Relaxed crystal structures

NH4IO4 (I41/a), relaxed in HSE06+D3:
{"group": "I4_1/a", "origin": 2, "cell": {"a": 6.057, "c": 12.115}, "sites": [["N", "4a", 0, 0.25, 0.125], ["H", "16f", -0.0324, 0.1168, 0.1746], ["I", "4b", 0, 0.25, 0.625], ["O", "16f", 0.1299, 0.0475, 0.7068]]}

(NH4)8IrO4(IO4)7 (P-4), relaxed in HSE06+D3:
{"group": "P-4", "cell": {"a": 8.569, "c": 12.115}, "sites": [["Ir", "1a", 0, 0, 0], ["I", "1c", 0.5, 0.5, 0], ["I", "2g", 0, 0.5, 0.4999], ["I", "4h", 0.2495, 0.2511, 0.7498], ["N", "1b", 0, 0, 0.5], ["N", "1d", 0.5, 0.5, 0.5], ["N", "2g", 0, 0.5, 0.0003], ["N", "4h", 0.2491, 0.2502, 0.2498], ["O", "4h", 0.0351, 0.1645, 0.0815], ["O", "4h", 0.5375, 0.6659, 0.0818], ["O", "4h", 0.0364, 0.6662, 0.5817], ["O", "4h", 0.166, 0.4636, 0.4179], ["O", "4h", 0.2129, 0.0845, 0.6685], ["O", "4h", 0.2871, 0.4166, 0.6676], ["O", "4h", 0.0833, 0.2891, 0.8311], ["O", "4h", 0.4152, 0.2143, 0.8322], ["H", "4h", 0.0823, 0.0512, 0.5496], ["H", "4h", 0.5824, 0.551, 0.5497], ["H", "4h", 0.0826, 0.5508, 0.0499], ["H", "4h", 0.0508, 0.4176, 0.9505], ["H", "4h", 0.1659, 0.2001, 0.2004], ["H", "4h", 0.3315, 0.301, 0.2], ["H", "4h", 0.1991, 0.3326, 0.3], ["H", "4h", 0.3, 0.167, 0.2989]]}

(NH4)7Cu(NH3)(IO4)8 (P1), relaxed in HSE06+D3:
{"group": "P1", "cell": {"a": 8.686, "b": 8.608, "c": 12.201, "alpha": 89.55, "beta": 89.75, "gamma": 90.24}, "sites": [["Cu", "1a", 0.5902, 0.0595, 0.0787], ["I", "1a", -0.0074, 0.0019, -0.0008], ["I", "1a", 0.5057, 0.4984, 0.0016], ["I", "1a", 0.4992, 0.0028, 0.5], ["I", "1a", 0.003, 0.4975, 0.4999], ["I", "1a", 0.244, 0.2571, 0.7446], ["I", "1a", 0.7518, 0.7397, 0.7431], ["I", "1a", 0.2469, 0.75, 0.2524], ["I", "1a", 0.7636, 0.2646, 0.2637], ["N", "1a", 0.0032, -0.005, 0.5027], ["N", "1a", 0.4975, 0.5063, 0.5018], ["N", "1a", 0.462, 0.9746, 0.9733], ["N", "1a", 0.0047, 0.5027, -0.0015], ["N", "1a", 0.2523, 0.2497, 0.2474], ["N", "1a", 0.7498, 0.7516, 0.2538], ["N", "1a", 0.2481, 0.7478, 0.75], ["N", "1a", 0.746, 0.2464, 0.7498], ["O", "1a", 0.9579, 0.8371, 0.0826], ["O", "1a", 0.0403, 0.1656, 0.0785], ["O", "1a", 0.8238, 0.0433, 0.9248], ["O", "1a", 0.1464, 0.961, 0.9099], ["O", "1a", 0.4731, 0.3324, 0.0856], ["O", "1a", 0.5468, 0.662, 0.0824], ["O", "1a", 0.3397, 0.5377, 0.9233], ["O", "1a", 0.6673, 0.4575, 0.9189], ["O", "1a", 0.4603, 0.8367, 0.581], ["O", "1a", 0.5357, 0.1668, 0.5816], ["O", "1a", 0.3373, 0.0414, 0.4177], ["O", "1a", 0.6639, 0.9673, 0.419], ["O", "1a", 0.9641, 0.3329, 0.5825], ["O", "1a", 0.0393, 0.6635, 0.5797], ["O", "1a", 0.8399, 0.5332, 0.4174], ["O", "1a", 0.1667, 0.4604, 0.4185], ["O", "1a", 0.2104, 0.0895, 0.6659], ["O", "1a", 0.2772, 0.4228, 0.6616], ["O", "1a", 0.0814, 0.2929, 0.8276], ["O", "1a", 0.4093, 0.2254, 0.8242], ["O", "1a", 0.7252, 0.5765, 0.6585], ["O", "1a", 0.7864, 0.9099, 0.6653], ["O", "1a", 0.5817, 0.7646, 0.8192], ["O", "1a", 0.9119, 0.7089, 0.8286], ["O", "1a", 0.2127, 0.5858, 0.17], ["O", "1a", 0.28, 0.9167, 0.1713], ["O", "1a", 0.0836, 0.7815, 0.3358], ["O", "1a", 0.4122, 0.7146, 0.3323], ["O", "1a", 0.7358, 0.0908, 0.1868], ["O", "1a", 0.8006, 0.4233, 0.1757], ["O", "1a", 0.5937, 0.2967, 0.339], ["O", "1a", 0.9265, 0.2229, 0.3435], ["H", "1a", 0.9205, 0.9446, 0.5519], ["H", "1a", 0.0851, 0.0441, 0.5523], ["H", "1a", 0.9549, 0.0797, 0.4547], ["H", "1a", 0.0519, 0.9133, 0.4527], ["H", "1a", 0.4138, 0.4581, 0.5513], ["H", "1a", 0.5806, 0.5543, 0.5507], ["H", "1a", 0.4499, 0.589, 0.4514], ["H", "1a", 0.5461, 0.4224, 0.4539], ["H", "1a", 0.3738, 0.9172, 0.0101], ["H", "1a", 0.4173, 0.0571, 0.9228], ["H", "1a", 0.5206, 0.8983, 0.9257], ["H", "1a", 0.9248, 0.4507, 0.0487], ["H", "1a", 0.0863, 0.5541, 0.047], ["H", "1a", 0.9523, 0.5839, 0.9495], ["H", "1a", 0.0547, 0.4213, 0.9489], ["H", "1a", 0.1732, 0.1975, 0.1974], ["H", "1a", 0.3351, 0.3002, 0.1983], ["H", "1a", 0.2005, 0.3319, 0.2952], ["H", "1a", 0.301, 0.1681, 0.2981], ["H", "1a", 0.6686, 0.7, 0.2051], ["H", "1a", 0.831, 0.802, 0.2035], ["H", "1a", 0.6996, 0.8338, 0.3025], ["H", "1a", 0.8011, 0.6703, 0.3035], ["H", "1a", 0.1713, 0.6925, 0.6998], ["H", "1a", 0.3296, 0.8014, 0.7015], ["H", "1a", 0.1918, 0.8281, 0.797], ["H", "1a", 0.3004, 0.6691, 0.8011], ["H", "1a", 0.6646, 0.1979, 0.6998], ["H", "1a", 0.829, 0.2975, 0.7015], ["H", "1a", 0.696, 0.3276, 0.7995], ["H", "1a", 0.7937, 0.1629, 0.7994]]}

(NH4)8MnO4(IO4)7 (P-4), relaxed in HSE06+D3:
{"group": "P-4", "cell": {"a": 8.542, "c": 12.12}, "sites": [["Mn", "1a", 0, 0, 0], ["I", "1c", 0.5, 0.5, 0], ["I", "2g", 0, 0.5, 0.4989], ["I", "4h", 0.2479, 0.2549, 0.7496], ["N", "1b", 0, 0, 0.5], ["N", "1d", 0.5, 0.5, 0.5], ["N", "2g", 0, 0.5, 0.0019], ["N", "4h", 0.2445, 0.247, 0.2474], ["O", "4h", 0.0307, 0.1482, 0.075], ["O", "4h", 0.5405, 0.666, 0.0816], ["O", "4h", 0.0373, 0.6665, 0.5807], ["O", "4h", 0.1658, 0.4625, 0.4164], ["O", "4h", 0.2106, 0.0862, 0.67], ["O", "4h", 0.2877, 0.4193, 0.6664], ["O", "4h", 0.081, 0.2962, 0.8294], ["O", "4h", 0.4126, 0.2165, 0.833], ["H", "4h", 0.0819, 0.0523, 0.5496], ["H", "4h", 0.5828, 0.5507, 0.5497], ["H", "4h", 0.0834, 0.5506, 0.0513], ["H", "4h", 0.0501, 0.4172, 0.9518], ["H", "4h", 0.161, 0.1942, 0.1996], ["H", "4h", 0.3256, 0.2983, 0.1963], ["H", "4h", 0.1943, 0.3299, 0.2974], ["H", "4h", 0.2979, 0.1652, 0.2966]]}

(NH4)8(ClO4)(IO4)7 (P-4), relaxed in HSE06+D3:
{"group": "P-4", "cell": {"a": 8.526, "c": 12.12}, "sites": [["Cl", "1a", 0, 0, 0], ["I", "1c", 0.5, 0.5, 0], ["I", "2g", 0, 0.5, 0.4973], ["I", "4h", 0.2476, 0.2564, 0.7498], ["N", "1b", 0, 0, 0.5], ["N", "1d", 0.5, 0.5, 0.5], ["N", "2g", 0, 0.5, 0.0027], ["N", "4h", 0.2429, 0.2428, 0.2456], ["O", "4h", 0.0286, 0.1352, 0.068], ["O", "4h", 0.5413, 0.6661, 0.0815], ["O", "4h", 0.0386, 0.6663, 0.5793], ["O", "4h", 0.1656, 0.4609, 0.4147], ["O", "4h", 0.2099, 0.0868, 0.6708], ["O", "4h", 0.2879, 0.4205, 0.6661], ["O", "4h", 0.0805, 0.2992, 0.8291], ["O", "4h", 0.4124, 0.2174, 0.8334], ["H", "4h", 0.0819, 0.0527, 0.5496], ["H", "4h", 0.5828, 0.5509, 0.5497], ["H", "4h", 0.0839, 0.5503, 0.0519], ["H", "4h", 0.0498, 0.4168, 0.9524], ["H", "4h", 0.1628, 0.183, 0.1992], ["H", "4h", 0.3224, 0.2952, 0.1937], ["H", "4h", 0.1887, 0.3259, 0.2935], ["H", "4h", 0.2996, 0.1661, 0.2972]]}

(NH4)8TcO4(IO4)7 (P-4), relaxed in HSE06+D3:
{"group": "P-4", "cell": {"a": 8.556, "c": 12.111}, "sites": [["Tc", "1a", 0, 0, 0], ["I", "1c", 0.5, 0.5, 0], ["I", "2g", 0, 0.5, 0.5006], ["I", "4h", 0.2492, 0.2516, 0.7499], ["N", "1b", 0, 0, 0.5], ["N", "1d", 0.5, 0.5, 0.5], ["N", "2g", 0, 0.5, 0.0008], ["N", "4h", 0.2475, 0.251, 0.2493], ["O", "4h", 0.0365, 0.1586, 0.0802], ["O", "4h", 0.5377, 0.6662, 0.0818], ["O", "4h", 0.0361, 0.6666, 0.5824], ["O", "4h", 0.1662, 0.464, 0.4185], ["O", "4h", 0.2124, 0.0847, 0.6687], ["O", "4h", 0.287, 0.4175, 0.6678], ["O", "4h", 0.0831, 0.2891, 0.8315], ["O", "4h", 0.4149, 0.2142, 0.8323], ["H", "4h", 0.0821, 0.0517, 0.5497], ["H", "4h", 0.5827, 0.5507, 0.5497], ["H", "4h", 0.0826, 0.5511, 0.0504], ["H", "4h", 0.051, 0.4177, 0.9509], ["H", "4h", 0.1633, 0.203, 0.1996], ["H", "4h", 0.3306, 0.3015, 0.1998], ["H", "4h", 0.1987, 0.3334, 0.3003], ["H", "4h", 0.2976, 0.1663, 0.2976]]}

(NH4)7Li(NH3)(IO4)8 (P1), relaxed in HSE06+D3:
{"group": "P1", "cell": {"a": 8.575, "b": 8.614, "c": 12.244, "alpha": 90.24, "beta": 89.59, "gamma": 88.65}, "sites": [["Li", "1a", 0.621, 0.1322, 0.0307], ["I", "1a", -0.0133, 0.0124, 0.0029], ["I", "1a", 0.5082, 0.4983, -0.0034], ["I", "1a", 0.4973, -0.0001, 0.5007], ["I", "1a", 0.006, 0.4975, 0.4983], ["I", "1a", 0.2481, 0.2572, 0.7464], ["I", "1a", 0.7463, 0.7439, 0.7447], ["I", "1a", 0.2445, 0.7437, 0.2569], ["I", "1a", 0.7626, 0.259, 0.2563], ["N", "1a", -0.0001, -0.0032, 0.5051], ["N", "1a", 0.5017, 0.5017, 0.5031], ["N", "1a", 0.4704, 0.9795, 0.9942], ["N", "1a", 0.0039, 0.5081, 0], ["N", "1a", 0.2637, 0.2457, 0.246], ["N", "1a", 0.7487, 0.7524, 0.2514], ["N", "1a", 0.2444, 0.7505, 0.75], ["N", "1a", 0.7504, 0.2481, 0.7411], ["O", "1a", 0.9521, 0.8439, 0.0794], ["O", "1a", 0.0432, 0.1703, 0.0843], ["O", "1a", 0.8125, 0.071, 0.936], ["O", "1a", 0.1338, 0.9718, 0.9059], ["O", "1a", 0.4868, 0.3262, 0.0737], ["O", "1a", 0.5445, 0.6556, 0.0837], ["O", "1a", 0.3364, 0.5376, 0.9229], ["O", "1a", 0.6723, 0.461, 0.9121], ["O", "1a", 0.4603, 0.8355, 0.5813], ["O", "1a", 0.533, 0.1655, 0.581], ["O", "1a", 0.3328, 0.0389, 0.419], ["O", "1a", 0.6642, 0.9619, 0.4191], ["O", "1a", 0.9691, 0.333, 0.5789], ["O", "1a", 0.0408, 0.6627, 0.5794], ["O", "1a", 0.8404, 0.5337, 0.4166], ["O", "1a", 0.1727, 0.4567, 0.4172], ["O", "1a", 0.2117, 0.0902, 0.6674], ["O", "1a", 0.2832, 0.4208, 0.6642], ["O", "1a", 0.0815, 0.3009, 0.8274], ["O", "1a", 0.4133, 0.2196, 0.827], ["O", "1a", 0.7273, 0.5787, 0.6606], ["O", "1a", 0.7801, 0.9127, 0.6676], ["O", "1a", 0.5725, 0.7702, 0.82], ["O", "1a", 0.907, 0.7179, 0.8323], ["O", "1a", 0.2133, 0.5812, 0.1722], ["O", "1a", 0.271, 0.9118, 0.1791], ["O", "1a", 0.0782, 0.7743, 0.3409], ["O", "1a", 0.4138, 0.708, 0.3348], ["O", "1a", 0.7232, 0.0992, 0.1705], ["O", "1a", 0.8011, 0.4223, 0.1752], ["O", "1a", 0.593, 0.2952, 0.335], ["O", "1a", 0.9262, 0.21, 0.336], ["H", "1a", 0.9161, 0.9498, 0.5543], ["H", "1a", 0.0823, 0.0465, 0.5536], ["H", "1a", 0.9511, 0.0796, 0.4553], ["H", "1a", 0.0498, 0.9116, 0.4566], ["H", "1a", 0.4194, 0.453, 0.5527], ["H", "1a", 0.5852, 0.5501, 0.5512], ["H", "1a", 0.4505, 0.5846, 0.4543], ["H", "1a", 0.5522, 0.4186, 0.4532], ["H", "1a", 0.4177, 0.9249, 0.057], ["H", "1a", 0.3847, 0.0315, 0.9503], ["H", "1a", 0.5184, 0.8965, 0.9449], ["H", "1a", 0.9263, 0.4567, 0.0516], ["H", "1a", 0.0887, 0.5565, 0.0468], ["H", "1a", 0.9482, 0.5915, 0.954], ["H", "1a", 0.0524, 0.4269, 0.9473], ["H", "1a", 0.1818, 0.1972, 0.1965], ["H", "1a", 0.3489, 0.2911, 0.1977], ["H", "1a", 0.213, 0.3311, 0.2938], ["H", "1a", 0.3101, 0.1623, 0.2967], ["H", "1a", 0.6677, 0.6982, 0.2045], ["H", "1a", 0.8254, 0.806, 0.2002], ["H", "1a", 0.6953, 0.8327, 0.3024], ["H", "1a", 0.8066, 0.6723, 0.2989], ["H", "1a", 0.1698, 0.6949, 0.6985], ["H", "1a", 0.3267, 0.8047, 0.7036], ["H", "1a", 0.1839, 0.8306, 0.797], ["H", "1a", 0.2983, 0.6721, 0.8006], ["H", "1a", 0.6677, 0.1984, 0.6928], ["H", "1a", 0.8345, 0.295, 0.692], ["H", "1a", 0.7001, 0.3335, 0.789], ["H", "1a", 0.7988, 0.1667, 0.7919]]}

(NH4)8(ClO4)(IO4)7 (C2), relaxed in HSE06+D3:
{"group": "C2", "cell": {"a": 8.518, "b": 12.137, "c": 17.053, "beta": 90}, "sites": [["Cl", "2a", 0, -0.0046, 0], ["I", "2b", 0, 0, 0.5], ["I", "4c", 0.5034, 0.0007, 0.2487], ["I", "4c", 0.2593, 0.7494, 0.1255], ["I", "4c", 0.2498, 0.2493, 0.3738], ["N", "2a", 0, 0.5011, 0], ["N", "2b", 0, 0.5001, 0.5], ["N", "4c", 0.0013, -0.0022, 0.2487], ["N", "4c", 0.2504, 0.2477, 0.1185], ["N", "4c", 0.2511, 0.7507, 0.3748], ["O", "4c", 0.1349, 0.0634, 0.0154], ["O", "4c", 0.9692, 0.9274, 0.0673], ["O", "4c", 0.1671, 0.0818, 0.5182], ["O", "4c", 0.0366, 0.9182, 0.4166], ["O", "4c", 0.338, 0.083, 0.2279], ["O", "4c", 0.6699, 0.0824, 0.2682], ["O", "4c", 0.5434, 0.9183, 0.1659], ["O", "4c", 0.4629, 0.9199, 0.3321], ["O", "4c", 0.0924, 0.6682, 0.1052], ["O", "4c", 0.4244, 0.6696, 0.1499], ["O", "4c", 0.3036, 0.8251, 0.0404], ["O", "4c", 0.2151, 0.8353, 0.2058], ["O", "4c", 0.0832, 0.167, 0.356], ["O", "4c", 0.4173, 0.1678, 0.3919], ["O", "4c", 0.2857, 0.3307, 0.2901], ["O", "4c", 0.2131, 0.3312, 0.4572], ["H", "4c", 0.0521, 0.5503, 0.0414], ["H", "4c", 0.9177, 0.4509, 0.0256], ["H", "4c", 0.051, 0.5496, 0.5415], ["H", "4c", 0.917, 0.4506, 0.5256], ["H", "4c", 0.9508, 0.0487, 0.2078], ["H", "4c", 0.052, 0.0468, 0.2906], ["H", "4c", 0.0846, 0.9488, 0.223], ["H", "4c", 0.9182, 0.948, 0.2739], ["H", "4c", 0.1851, 0.1992, 0.0819], ["H", "4c", 0.3064, 0.198, 0.1585], ["H", "4c", 0.3298, 0.2922, 0.0867], ["H", "4c", 0.1771, 0.3016, 0.1471], ["H", "4c", 0.2002, 0.7003, 0.3338], ["H", "4c", 0.3029, 0.7017, 0.4164], ["H", "4c", 0.3335, 0.8002, 0.3488], ["H", "4c", 0.1679, 0.8001, 0.4003]]}

(NH4)8(SeO3I)(IO4)7 (P1), relaxed in HSE06+D3:
{"group": "P1", "cell": {"a": 8.615, "b": 8.627, "c": 12.318, "alpha": 90.29, "beta": 88.61, "gamma": 90.66}, "sites": [["Se", "1a", 0.0713, 0.2093, 0.0957], ["I", "1a", 0.9972, 0.9945, 0.9903], ["I", "1a", 0.4969, 0.5047, -0.0011], ["I", "1a", 0.5091, -0.0067, 0.5063], ["I", "1a", 0.0004, 0.4994, 0.4985], ["I", "1a", 0.2496, 0.245, 0.7486], ["I", "1a", 0.7462, 0.7551, 0.7459], ["I", "1a", 0.2523, 0.7409, 0.2501], ["I", "1a", 0.7624, 0.2557, 0.2571], ["N", "1a", 0.0065, -0.001, 0.4992], ["N", "1a", 0.5033, 0.5034, 0.5042], ["N", "1a", 0.4989, 0.0048, 0.0013], ["N", "1a", 0.9908, 0.5249, 0.9847], ["N", "1a", 0.3104, 0.2545, 0.2739], ["N", "1a", 0.7522, 0.7524, 0.2493], ["N", "1a", 0.2498, 0.7389, 0.7451], ["N", "1a", 0.7496, 0.2506, 0.7515], ["O", "1a", 0.9513, 0.8288, 0.0697], ["O", "1a", 0.8313, 0.0295, 0.9119], ["O", "1a", 0.1572, 0.9449, 0.9047], ["O", "1a", 0.4593, 0.3404, 0.0801], ["O", "1a", 0.5352, 0.669, 0.0802], ["O", "1a", 0.3344, 0.5396, 0.9188], ["O", "1a", 0.6639, 0.4668, 0.9177], ["O", "1a", 0.4717, 0.8278, 0.587], ["O", "1a", 0.5427, 0.1597, 0.5864], ["O", "1a", 0.3466, 0.0251, 0.4262], ["O", "1a", 0.6748, 0.9564, 0.4238], ["O", "1a", 0.9596, 0.3358, 0.58], ["O", "1a", 0.0395, 0.6638, 0.5793], ["O", "1a", 0.8389, 0.5387, 0.4184], ["O", "1a", 0.1677, 0.4602, 0.4182], ["O", "1a", 0.2144, 0.0807, 0.6668], ["O", "1a", 0.2921, 0.4095, 0.6684], ["O", "1a", 0.0807, 0.285, 0.827], ["O", "1a", 0.4089, 0.2093, 0.8318], ["O", "1a", 0.7082, 0.5887, 0.6668], ["O", "1a", 0.7848, 0.9194, 0.6646], ["O", "1a", 0.5835, 0.7909, 0.8314], ["O", "1a", 0.9134, 0.7181, 0.8205], ["O", "1a", 0.2069, 0.5838, 0.1636], ["O", "1a", 0.2942, 0.9108, 0.175], ["O", "1a", 0.0879, 0.7795, 0.3335], ["O", "1a", 0.4155, 0.6941, 0.3266], ["O", "1a", 0.7098, 0.094, 0.1773], ["O", "1a", 0.7862, 0.4259, 0.1796], ["O", "1a", 0.6039, 0.2865, 0.3486], ["O", "1a", 0.9251, 0.2188, 0.3367], ["H", "1a", 0.9221, 0.9499, 0.5486], ["H", "1a", 0.0897, 0.0472, 0.5475], ["H", "1a", 0.9586, 0.0825, 0.452], ["H", "1a", 0.055, 0.9162, 0.4493], ["H", "1a", 0.4225, 0.4482, 0.5535], ["H", "1a", 0.5785, 0.5628, 0.5531], ["H", "1a", 0.4495, 0.578, 0.4531], ["H", "1a", 0.5636, 0.4241, 0.458], ["H", "1a", 0.4207, 0.9508, 0.0532], ["H", "1a", 0.5796, 0.0613, 0.047], ["H", "1a", 0.4434, 0.0825, 0.9532], ["H", "1a", 0.5522, 0.9246, 0.9517], ["H", "1a", 0.9045, 0.4792, 0.0333], ["H", "1a", 0.0735, 0.573, 0.0331], ["H", "1a", 0.9458, 0.6074, 0.9345], ["H", "1a", 0.0389, 0.4386, 0.9377], ["H", "1a", 0.2772, 0.143, 0.2583], ["H", "1a", 0.3297, 0.3123, 0.2021], ["H", "1a", 0.2297, 0.3103, 0.3223], ["H", "1a", 0.4155, 0.2532, 0.3122], ["H", "1a", 0.6648, 0.7011, 0.2066], ["H", "1a", 0.8302, 0.8007, 0.1945], ["H", "1a", 0.7076, 0.8356, 0.3007], ["H", "1a", 0.8057, 0.6708, 0.2951], ["H", "1a", 0.1696, 0.6873, 0.6961], ["H", "1a", 0.3329, 0.7916, 0.6964], ["H", "1a", 0.1966, 0.8195, 0.7948], ["H", "1a", 0.3004, 0.6584, 0.7932], ["H", "1a", 0.6684, 0.1985, 0.7035], ["H", "1a", 0.8324, 0.3011, 0.7016], ["H", "1a", 0.6985, 0.3328, 0.8005], ["H", "1a", 0.7995, 0.1694, 0.8]]}

(NH4)8(BrO4)(IO4)7 (C2), relaxed in HSE06+D3:
{"group": "C2", "cell": {"a": 8.54, "b": 12.145, "c": 17.086, "beta": 89.99}, "sites": [["Br", "2a", 0, -0.0034, 0], ["I", "2b", 0, -0.0001, 0.5], ["I", "4c", 0.5018, 0.0005, 0.2494], ["I", "4c", 0.2557, 0.7492, 0.1256], ["I", "4c", 0.2498, 0.2495, 0.3744], ["N", "2a", 0, 0.5002, 0], ["N", "2b", 0, 0.5001, 0.5], ["N", "4c", 0.0008, -0.0015, 0.2497], ["N", "4c", 0.249, 0.2484, 0.1214], ["N", "4c", 0.2506, 0.7503, 0.375], ["O", "4c", 0.1514, 0.072, 0.0163], ["O", "4c", 0.9673, 0.9211, 0.0756], ["O", "4c", 0.1666, 0.0816, 0.5183], ["O", "4c", 0.0366, 0.9182, 0.4167], ["O", "4c", 0.336, 0.0824, 0.2295], ["O", "4c", 0.668, 0.082, 0.2685], ["O", "4c", 0.5406, 0.9184, 0.1665], ["O", "4c", 0.4627, 0.9193, 0.3326], ["O", "4c", 0.0891, 0.6679, 0.106], ["O", "4c", 0.4209, 0.6687, 0.148], ["O", "4c", 0.2978, 0.8268, 0.0411], ["O", "4c", 0.2141, 0.8338, 0.2068], ["O", "4c", 0.0834, 0.1676, 0.3564], ["O", "4c", 0.4166, 0.168, 0.3926], ["O", "4c", 0.2858, 0.331, 0.291], ["O", "4c", 0.2132, 0.3314, 0.4576], ["H", "4c", 0.0519, 0.5495, 0.0413], ["H", "4c", 0.9178, 0.4503, 0.0257], ["H", "4c", 0.051, 0.5496, 0.5414], ["H", "4c", 0.9173, 0.4506, 0.5255], ["H", "4c", 0.9501, 0.049, 0.2087], ["H", "4c", 0.0517, 0.0475, 0.2913], ["H", "4c", 0.0838, 0.9494, 0.2239], ["H", "4c", 0.918, 0.9488, 0.2749], ["H", "4c", 0.1879, 0.1999, 0.0832], ["H", "4c", 0.3028, 0.1985, 0.1618], ["H", "4c", 0.3302, 0.294, 0.0916], ["H", "4c", 0.1733, 0.3013, 0.149], ["H", "4c", 0.1996, 0.7003, 0.3339], ["H", "4c", 0.3022, 0.7011, 0.4164], ["H", "4c", 0.3329, 0.7998, 0.3491], ["H", "4c", 0.1678, 0.7997, 0.4005]]}

(NH4)8(ClO4)(IO4)7 (P1), relaxed in HSE06+D3:
{"group": "P1", "cell": {"a": 7.411, "b": 8.529, "c": 14.822, "alpha": 90.02, "beta": 70.1, "gamma": 90.05}, "sites": [["Cl", "1a", 0.0058, -0.0027, -0.0004], ["I", "1a", 0.4983, 0.4964, 0.2479], ["I", "1a", -0.0018, -0.0002, 0.5011], ["I", "1a", 0.4985, 0.5011, 0.7503], ["I", "1a", 0.5094, 0.7419, -0.0037], ["I", "1a", -0.0024, 0.2462, 0.253], ["I", "1a", 0.5007, 0.7517, 0.4989], ["I", "1a", -0.0073, 0.2544, 0.7508], ["N", "1a", 0.0015, 0.4909, 0.0014], ["N", "1a", 0.5033, -0.0033, 0.2468], ["N", "1a", 0.0015, 0.5041, 0.4994], ["N", "1a", 0.4922, 0.0007, 0.7521], ["N", "1a", 0.5037, 0.2345, -0.0015], ["N", "1a", 0.0021, 0.7543, 0.2438], ["N", "1a", 0.4976, 0.2502, 0.5008], ["N", "1a", -0.0016, 0.7576, 0.7556], ["O", "1a", 0.0437, 0.8618, 0.0481], ["O", "1a", 0.1051, 0.1315, 0.0186], ["O", "1a", 0.8029, 0.0278, 0.0335], ["O", "1a", 0.0723, 0.968, 0.898], ["O", "1a", 0.5384, 0.3313, 0.31], ["O", "1a", 0.6216, 0.6626, 0.2675], ["O", "1a", 0.2505, 0.5379, 0.2893], ["O", "1a", 0.5823, 0.4532, 0.1242], ["O", "1a", 0.0432, 0.8348, 0.5619], ["O", "1a", 0.1157, 0.1674, 0.5236], ["O", "1a", 0.7492, 0.0359, 0.5432], ["O", "1a", 0.0845, 0.9615, 0.3768], ["O", "1a", 0.5403, 0.3338, 0.8102], ["O", "1a", 0.6191, 0.6672, 0.7724], ["O", "1a", 0.2501, 0.54, 0.7927], ["O", "1a", 0.5835, 0.4635, 0.626], ["O", "1a", 0.4803, 0.9129, 0.9365], ["O", "1a", 0.3778, 0.5818, 0.9757], ["O", "1a", 0.7541, 0.6925, 0.9547], ["O", "1a", 0.4234, 0.7821, 0.1205], ["O", "1a", 0.9514, 0.4101, 0.1918], ["O", "1a", 0.8754, 0.0787, 0.2355], ["O", "1a", 0.2464, 0.209, 0.2069], ["O", "1a", 0.9175, 0.2882, 0.3768], ["O", "1a", 0.4545, 0.9179, 0.4396], ["O", "1a", 0.3839, 0.5845, 0.4756], ["O", "1a", 0.7498, 0.7159, 0.4558], ["O", "1a", 0.4146, 0.7876, 0.6235], ["O", "1a", 0.9514, 0.4199, 0.6894], ["O", "1a", 0.8754, 0.0857, 0.7294], ["O", "1a", 0.241, 0.2147, 0.7105], ["O", "1a", 0.9043, 0.2944, 0.8745], ["H", "1a", 0.9684, 0.4409, 0.068], ["H", "1a", 0.134, 0.5426, 0.9837], ["H", "1a", 0.9002, 0.5731, 0.0015], ["H", "1a", 0.0014, 0.4076, 0.9515], ["H", "1a", 0.469, 0.9471, 0.3135], ["H", "1a", 0.6362, 0.0475, 0.2305], ["H", "1a", 0.4027, 0.0794, 0.2472], ["H", "1a", 0.5052, 0.9124, 0.1971], ["H", "1a", 0.9668, 0.4534, 0.5659], ["H", "1a", 0.1342, 0.5549, 0.4831], ["H", "1a", 0.9013, 0.5869, 0.4996], ["H", "1a", 0.0035, 0.4208, 0.4492], ["H", "1a", 0.4608, 0.9482, 0.8179], ["H", "1a", 0.6245, 0.0525, 0.7355], ["H", "1a", 0.391, 0.0837, 0.7538], ["H", "1a", 0.4949, 0.9191, 0.7009], ["H", "1a", 0.5227, 0.2925, 0.9352], ["H", "1a", 0.3794, 0.1713, 0.0164], ["H", "1a", 0.6172, 0.1609, 0.9895], ["H", "1a", 0.4987, 0.3138, 0.0516], ["H", "1a", 0.0351, 0.8137, 0.1803], ["H", "1a", 0.8712, 0.7008, 0.2577], ["H", "1a", 0.1051, 0.6722, 0.2405], ["H", "1a", 0.9959, 0.8318, 0.2977], ["H", "1a", 0.5299, 0.3014, 0.4346], ["H", "1a", 0.365, 0.199, 0.5178], ["H", "1a", 0.5987, 0.1675, 0.4996], ["H", "1a", 0.4967, 0.3331, 0.5511], ["H", "1a", 0.0344, 0.8125, 0.6903], ["H", "1a", 0.8694, 0.7019, 0.7681], ["H", "1a", 0.1018, 0.6771, 0.7551], ["H", "1a", 0.9858, 0.8367, 0.8091]]}
